Relaxed crystal structures

Rb2TlInCl6 (Fm-3m), relaxed in r2SCAN+rVV10:
{"group": "Fm-3m", "cell": {"a": 10.926}, "sites": [["Rb", "8c", 0.25, 0.25, 0.25], ["Tl", "4a", 0, 0, 0], ["In", "4b", 0.5, 0.5, 0.5], ["Cl", "24e", 0.2703, 0, 0]]}

Rb2PtH6 (Fm-3m), relaxed in r2SCAN+rVV10:
{"group": "Fm-3m", "cell": {"a": 8.41}, "sites": [["Rb", "8c", 0.25, 0.25, 0.25], ["Pt", "4a", 0, 0, 0], ["H", "24e", 0.1952, 0, 0]]}

RbBH4 (Fm-3m), relaxed in r2SCAN+rVV10:
{"group": "Fm-3m", "cell": {"a": 8.751}, "sites": [["Rb", "4a", 0, 0, 0], ["Rb", "4b", 0.5, 0.5, 0.5], ["B", "8c", 0.25, 0.25, 0.25], ["H", "32f", 0.1697, 0.1697, 0.1697]]}

Rb2ICl (Fm-3m), relaxed in r2SCAN+rVV10:
{"group": "Fm-3m", "cell": {"a": 8.333}, "sites": [["Rb", "8c", 0.25, 0.25, 0.25], ["Cl", "4a", 0, 0, 0], ["I", "4b", 0.5, 0.5, 0.5]]}

Rb2NaIrH6 (Fm-3m), relaxed in r2SCAN+rVV10:
{"group": "Fm-3m", "cell": {"a": 8.24}, "sites": [["Rb", "8c", 0.25, 0.25, 0.25], ["Ir", "4a", 0, 0, 0], ["Na", "4b", 0.5, 0.5, 0.5], ["H", "24e", 0.2051, 0, 0]]}

Rb2PdH6 (Fm-3m), relaxed in r2SCAN+rVV10:
{"group": "Fm-3m", "cell": {"a": 8.434}, "sites": [["Rb", "8c", 0.25, 0.25, 0.25], ["Pd", "4a", 0, 0, 0], ["H", "24e", 0.1932, 0, 0]]}

Rb2KAcCl6 (Fm-3m), relaxed in r2SCAN+rVV10:
{"group": "Fm-3m", "cell": {"a": 11.51}, "sites": [["Rb", "8c", 0.25, 0.25, 0.25], ["Ac", "4a", 0, 0, 0], ["K", "4b", 0.5, 0.5, 0.5], ["Cl", "24e", 0.2464, 0, 0]]}

Rb2NiH6 (Fm-3m), relaxed in r2SCAN+rVV10:
{"group": "Fm-3m", "cell": {"a": 8.235}, "sites": [["Rb", "8c", 0.25, 0.25, 0.25], ["Ni", "4a", 0, 0, 0], ["H", "24e", 0.182, 0, 0]]}
